Relaxed crystal structures

LiCuSi (P-3m1), relaxed in r2SCAN:
{"group": "P-3m1", "cell": {"a": 4.029, "c": 5.547}, "sites": [["Si", "2c", 0, 0, 0.2761], ["Cu", "2d", "1/3", "2/3", 0.3808], ["Li", "2d", "1/3", "2/3", 0.9082]]}

V2CuSi2 (Immm), relaxed in r2SCAN:
{"group": "Immm", "cell": {"a": 7.038, "b": 4.984, "c": 3.701}, "sites": [["Cu", "2a", 0, 0, 0], ["V", "4f", 0.1919, 0.5, 0], ["Si", "4h", 0, 0.2665, 0.5]]}
